Relaxed structures: Ba3Cu3Si2

One point defect at a time was put into Ba3Cu3Si2: Cu-on-Si antisite; Ba vacancy (18-fold site); Ba vacancy (14-fold site). The perfect cell has 32 atoms. Its lattice was held, and the atoms relaxed.

Ba3Cu3Si2 (R-3m), relaxed in r2SCAN:
{"group": "R-3m", "cell": {"a": 5.808, "c": 20.351}, "sites": [["Ba", "3a", 0, 0, 0], ["Ba", "6c", 0, 0, 0.4138], ["Cu", "9d", 0, 0.5, 0.5], ["Si", "6c", 0, 0, 0.2481]]}

Ba3Cu3Si2 (R-3m), relaxed in PBEsol:
{"group": "R-3m", "cell": {"a": 5.694, "c": 20.132}, "sites": [["Ba", "3a", 0, 0, 0], ["Ba", "6c", 0, 0, 0.414], ["Cu", "9d", 0, 0.5, 0.5], ["Si", "6c", 0, 0, 0.2503]]}

A neutral Cu-on-Si antisite in Ba3Cu3Si2 (R-3m), 32-atom cell, relaxed in r2SCAN:
{"group": "R3m", "cell": {"a": 11.617, "c": 20.351}, "sites": [["Ba", "3a", 0, 0, 0.0873], ["Ba", "3a", 0, 0, 0.5094], ["Ba", "3a", 0, 0, 0.9179], ["Ba", "9b", 0.0031, 0.5015, 0.0863], ["Ba", "9b", 0.0103, 0.5052, 0.5007], ["Ba", "9b", 0.0106, 0.5053, 0.913], ["Cu", "3a", 0, 0, 0.2454], ["Cu", "9b", 0.0844, 0.1688, 0.6671], ["Cu", "9b", 0.145, 0.0725, 0.341], ["Cu", "18c", 0.0906, 0.4038, 0.6691], ["Si", "3a", 0, 0, 0.7468], ["Si", "9b", 0.0038, 0.5019, 0.7386], ["Si", "9b", 0.0069, 0.5035, 0.2461]]}

A neutral Cu-on-Si antisite in Ba3Cu3Si2 (R-3m), 32-atom cell, relaxed in PBEsol:
{"group": "R3m", "cell": {"a": 11.388, "c": 20.132}, "sites": [["Ba", "3a", 0, 0, 0.0075], ["Ba", "3a", 0, 0, 0.4149], ["Ba", "3a", 0, 0, 0.5844], ["Ba", "9b", 0.0011, 0.5005, 0.5863], ["Ba", "9b", 0.0084, 0.5042, 0.9981], ["Ba", "9b", 0.01, 0.505, 0.414], ["Cu", "3a", 0, 0, 0.7439], ["Cu", "9b", 0.0842, 0.1683, 0.1665], ["Cu", "9b", 0.1496, 0.0748, 0.8405], ["Cu", "18c", 0.087, 0.4102, 0.1678], ["Si", "3a", 0, 0, 0.2488], ["Si", "9b", 0.0023, 0.5011, 0.246], ["Si", "9b", 0.0035, 0.5017, 0.7466]]}

A neutral Ba vacancy (18-fold site) in Ba3Cu3Si2 (R-3m), 32-atom cell, relaxed in r2SCAN:
{"group": "R-3m", "cell": {"a": 11.617, "c": 20.351}, "sites": [["Ba", "6c", 0, 0, 0.4107], ["Ba", "9e", 0, 0.5, 0], ["Ba", "18h", 0.0335, 0.5167, 0.5886], ["Cu", "18g", 0, 0.2482, 0.5], ["Cu", "18h", 0.0975, 0.1949, 0.1754], ["Si", "6c", 0, 0, 0.2396], ["Si", "18h", 0.0126, 0.5063, 0.2489]]}

A neutral Ba vacancy (18-fold site) in Ba3Cu3Si2 (R-3m), 32-atom cell, relaxed in PBEsol:
{"group": "R-3m", "cell": {"a": 11.388, "c": 20.132}, "sites": [["Ba", "6c", 0, 0, 0.4112], ["Ba", "9e", 0, 0.5, 0], ["Ba", "18h", 0.0304, 0.5152, 0.5882], ["Cu", "18g", 0, 0.247, 0.5], ["Cu", "18h", 0.0964, 0.1928, 0.175], ["Si", "6c", 0, 0, 0.2427], ["Si", "18h", 0.0118, 0.5059, 0.2507]]}

A neutral Ba vacancy (14-fold site) in Ba3Cu3Si2 (R-3m), 32-atom cell, relaxed in r2SCAN:
{"group": "R3m", "cell": {"a": 11.617, "c": 20.351}, "sites": [["Ba", "3a", 0, 0, 0.4279], ["Ba", "3a", 0, 0, 0.9959], ["Ba", "9b", 0.1673, 0.3347, 0.7496], ["Ba", "9b", 0.1726, 0.3453, 0.9319], ["Ba", "9b", 0.1988, 0.3975, 0.3004], ["Cu", "9b", 0.0739, 0.1478, 0.1716], ["Cu", "9b", 0.1542, 0.0771, 0.8313], ["Cu", "18c", 0.0294, 0.2783, 0.4952], ["Si", "3a", 0, 0, 0.262], ["Si", "3a", 0, 0, 0.7437], ["Si", "9b", 0.0046, 0.5023, 0.7691], ["Si", "9b", 0.1783, 0.3565, 0.5839]]}

A neutral Ba vacancy (14-fold site) in Ba3Cu3Si2 (R-3m), 32-atom cell, relaxed in PBEsol:
{"group": "R3m", "cell": {"a": 11.388, "c": 20.132}, "sites": [["Ba", "3a", 0, 0, 0.4966], ["Ba", "3a", 0, 0, 0.9276], ["Ba", "9b", 0.1672, 0.3345, 0.2495], ["Ba", "9b", 0.1711, 0.3422, 0.4283], ["Ba", "9b", 0.1947, 0.3895, 0.8071], ["Cu", "9b", 0.0764, 0.1528, 0.6704], ["Cu", "9b", 0.1572, 0.0786, 0.3331], ["Cu", "18c", 0.0224, 0.2727, 0.9962], ["Si", "3a", 0, 0, 0.2453], ["Si", "3a", 0, 0, 0.761], ["Si", "9b", 0.0042, 0.5021, 0.2616], ["Si", "9b", 0.1741, 0.3482, 0.0855]]}
